Relaxed point defects in CdZnSi2P4 (I-4)

Each is one defect in a periodic cell, named by the atoms that it adds and removes. Nearby atoms may have rearranged, and its site needn't be the most stable one. Unless it was free, the lattice is the bulk crystal's, which may come from another functional.

V in place of one Si atom (Cd6P24Si11VZn6, charge +1), relaxed in r2SCAN:
48
Lattice="2.7631 -8.2894 -5.2567 2.7631 8.2894 -5.2567 8.2894 -2.7631 5.2567" pbc="T T T"
Zn 5.481 -2.763 -7.866
Zn 5.511 2.767 -7.865
P 6.868 -1.247 -6.655
P 4.199 -4.325 -6.625
P 4.217 1.183 -6.617
Cd 8.299 -2.801 -5.263
Si 5.534 -0.069 -5.29
Si 11.046 0.004 -5.257
Si 5.488 -5.527 -5.235
Cd 2.787 2.742 -5.228
Cd 8.259 2.76 -5.216
P 4.294 -6.839 -3.87
P 6.737 -4.233 -3.887
P 12.275 -4.204 -3.875
P 9.864 -1.352 -3.906
P 4.331 -1.35 -3.894
P 4.347 4.287 -3.882
P 6.695 1.213 -3.846
Zn 2.766 -0.036 -2.664
V 5.54 2.776 -2.66
Si 5.517 -8.282 -2.637
Zn 8.273 -5.538 -2.603
Si 5.535 -2.788 -2.631
Si 11.058 -2.778 -2.62
Zn 8.358 -0.038 -2.616
P 9.609 -9.469 -1.369
P 4.073 -3.971 -1.365
P 9.603 -3.973 -1.372
P 6.98 -1.568 -1.383
P 1.434 -1.533 -1.391
P 4.036 1.598 -1.417
P 9.632 1.554 -1.358
P 7.054 3.945 -1.416
P 6.943 -7.086 -1.345
Cd 11.046 -11.041 -0.001
Cd 11.028 -5.537 0.009
Si 8.289 -2.769 -0.002
Si 2.77 -2.709 -0.041
Cd 5.549 0.023 -0.04
Si 8.326 2.755 0.025
P 3.976 -1.401 1.342
P 9.484 -6.98 1.386
P 7.072 -4.071 1.375
P 9.491 -1.446 1.376
P 7.075 1.461 1.368
Si 8.287 -5.521 2.619
Zn 5.544 -2.685 2.601
Si 8.283 0.006 2.618

V in place of one Si atom (Cd6P24Si11VZn6, charge -1, atomic moments summing to 1.7 μB), relaxed in r2SCAN:
48
Lattice="2.7631 -8.2894 -5.2567 2.7631 8.2894 -5.2567 8.2894 -2.7631 5.2567" pbc="T T T"
Cd 5.525 0.001 -10.503
Zn 5.537 -2.791 -7.9
Si 8.289 -0.016 -7.885
Zn 5.498 2.766 -7.838
P 6.875 -1.267 -6.652
P 4.206 -4.329 -6.615
P 4.215 1.169 -6.599
Cd 8.316 -2.816 -5.252
Si 5.577 -0.062 -5.285
Si 11.05 -0.002 -5.258
Si 5.477 -5.57 -5.223
Cd 2.789 2.78 -5.247
Cd 8.254 2.751 -5.247
P 6.711 -4.227 -3.884
P 4.325 -1.324 -3.9
P 9.868 -1.341 -3.884
P 6.764 1.21 -3.923
P 4.32 4.286 -3.942
P 4.275 -6.849 -3.828
P 12.294 -4.216 -3.847
Zn 8.29 -5.528 -2.64
Si 5.518 -2.769 -2.638
Si 11.072 -2.775 -2.62
Zn 2.756 0.009 -2.641
Zn 8.312 -0.028 -2.649
V 5.531 2.751 -2.646
Si 11.03 2.768 -2.643
P 9.621 -9.475 -1.37
P 6.974 -7.087 -1.372
P 9.604 -3.967 -1.372
P 4.064 -3.942 -1.366
P 6.968 -1.566 -1.375
P 1.423 -1.525 -1.421
P 9.612 1.555 -1.377
P 7.063 3.983 -1.35
P 3.989 1.543 -1.339
Cd 11.046 -5.533 0.009
Si 8.282 -2.76 -0.006
Si 2.73 -2.707 -0.038
Cd 5.524 0.037 -0.025
Si 8.335 2.792 0.014
P 9.484 -6.975 1.382
P 7.068 -4.071 1.357
P 3.975 -1.424 1.352
P 9.489 -1.431 1.355
P 7.103 1.462 1.358
Zn 5.531 -2.731 2.644
Si 8.295 0.013 2.618

V in place of one Si atom (Cd6P24Si11VZn6, charge -3, atomic moments summing to 2.5 μB), relaxed in r2SCAN:
48
Lattice="2.7631 -8.2894 -5.2567 2.7631 8.2894 -5.2567 8.2894 -2.7631 5.2567" pbc="T T T"
Zn 5.601 -2.813 -7.917
Zn 5.486 2.775 -7.827
P 6.89 -1.261 -6.652
P 4.216 -4.318 -6.612
P 4.222 1.157 -6.595
Cd 2.769 -8.288 -5.251
Cd 8.314 -2.86 -5.283
Si 5.603 -0.056 -5.271
Cd 2.804 2.789 -5.256
Si 5.457 -5.62 -5.235
Cd 8.226 2.737 -5.247
P 6.69 -4.251 -3.895
P 4.319 -1.319 -3.894
P 9.863 -1.35 -3.888
P 6.722 1.247 -3.911
P 4.351 4.237 -3.94
P 4.256 -6.844 -3.796
P 12.328 -4.221 -3.824
Zn 8.292 -5.53 -2.655
Zn 2.694 -0.036 -2.66
Zn 8.266 -0.023 -2.688
Si 5.532 -8.297 -2.635
Si 5.509 -2.785 -2.647
Si 11.083 -2.782 -2.623
Si 11.002 2.767 -2.636
V 5.542 2.763 -2.495
P 9.658 -9.443 -1.357
P 6.987 -7.084 -1.368
P 9.599 -3.963 -1.374
P 4.054 -3.93 -1.353
P 1.399 -1.551 -1.411
P 6.954 -1.571 -1.384
P 3.901 1.479 -1.369
P 9.584 1.539 -1.386
P 7.161 4.057 -1.363
Cd 5.525 0.086 -0.06
Si 8.298 -8.292 -0.001
Cd 11.043 -5.531 0.009
Si 8.257 -2.765 -0.017
Si 2.709 -2.712 -0.005
Si 8.364 2.832 -0.001
P 9.484 -1.438 1.339
P 7.125 1.488 1.346
P 9.478 -6.974 1.397
P 7.056 -4.073 1.357
P 3.996 -1.409 1.354
Zn 5.588 -2.687 2.63
Si 8.31 0.031 2.606

V in place of one Si atom (Cd6P24Si11VZn6, charge -2, atomic moments summing to 2.3 μB), loosely relaxed in r2SCAN:
48
Lattice="2.7631 -8.2894 -5.2567 2.7631 8.2894 -5.2567 8.2894 -2.7631 5.2567" pbc="T T T"
Cd 5.527 0.002 -10.494
Zn 5.596 -2.811 -7.917
Si 8.296 -0.016 -7.878
Zn 5.486 2.772 -7.818
P 4.224 -4.32 -6.621
P 6.88 -1.261 -6.644
P 4.214 1.16 -6.586
Cd 8.325 -2.829 -5.268
Si 5.592 -0.052 -5.259
Si 5.464 -5.605 -5.234
Cd 8.226 2.734 -5.231
Cd 2.803 2.804 -5.25
P 6.698 -4.239 -3.9
P 4.317 -1.334 -3.904
P 9.869 -1.341 -3.885
P 6.719 1.251 -3.898
P 4.357 4.235 -3.929
P 4.264 -6.845 -3.802
P 12.318 -4.226 -3.823
Zn 8.296 -5.529 -2.657
Zn 2.699 -0.044 -2.664
Zn 8.271 -0.024 -2.69
Si 5.508 -2.78 -2.646
Si 11.082 -2.775 -2.624
Si 11.01 2.755 -2.635
V 5.539 2.763 -2.479
P 9.661 -9.442 -1.37
P 6.981 -7.077 -1.375
P 9.605 -3.965 -1.379
P 4.058 -3.934 -1.355
P 1.392 -1.551 -1.412
P 6.961 -1.571 -1.388
P 3.901 1.47 -1.37
P 9.584 1.535 -1.39
P 7.157 4.069 -1.36
Cd 5.51 0.054 -0.054
Si 8.29 -8.292 -0.008
Cd 11.044 -5.543 0
Si 8.276 -2.758 -0.019
Si 2.709 -2.718 -0.009
Si 8.358 2.824 0
P 7.072 -4.08 1.343
P 9.486 -1.424 1.335
P 7.114 1.476 1.33
P 9.476 -6.975 1.383
P 3.98 -1.414 1.353
Zn 5.589 -2.685 2.624
Si 8.312 0.039 2.602

V in place of one Si atom (Cd6P24Si11VZn6, atomic moments summing to 0.9 μB), relaxed in r2SCAN:
48
Lattice="2.7631 -8.2894 -5.2567 2.7631 8.2894 -5.2567 8.2894 -2.7631 5.2567" pbc="T T T"
Cd 5.522 0.007 -10.507
Zn 5.511 -2.799 -7.889
Si 8.281 -0.001 -7.89
Zn 5.499 2.763 -7.845
P 6.865 -1.262 -6.664
P 4.194 -4.329 -6.622
P 4.208 1.173 -6.603
Cd 8.303 -2.811 -5.269
Si 5.551 -0.074 -5.292
Si 11.046 0.002 -5.259
Si 5.474 -5.544 -5.227
Cd 2.798 2.767 -5.222
Cd 8.253 2.758 -5.226
P 6.723 -4.227 -3.888
P 12.29 -4.214 -3.858
P 4.327 -1.345 -3.9
P 9.862 -1.35 -3.901
P 6.721 1.211 -3.895
P 4.366 4.287 -3.916
P 4.278 -6.84 -3.846
Zn 2.775 -0.014 -2.656
V 5.531 2.75 -2.654
Zn 8.278 -5.532 -2.622
Si 5.53 -2.778 -2.633
Si 11.062 -2.779 -2.621
Zn 8.347 -0.024 -2.631
P 9.611 -9.475 -1.369
P 6.955 -7.083 -1.357
P 4.069 -3.954 -1.366
P 9.601 -3.97 -1.371
P 6.977 -1.562 -1.382
P 1.435 -1.52 -1.409
P 4.012 1.581 -1.361
P 9.637 1.556 -1.365
P 7.046 3.943 -1.378
Cd 11.031 -5.538 0.008
Si 8.286 -2.761 -0.004
Si 2.761 -2.696 -0.044
Cd 5.541 0.037 -0.038
Si 8.335 2.77 0.019
P 3.982 -1.403 1.348
P 9.481 -6.979 1.387
P 7.069 -4.068 1.368
P 9.493 -1.437 1.369
P 7.089 1.464 1.363
Si 8.282 -5.514 2.617
Zn 5.526 -2.711 2.627
Si 8.284 0.007 2.616
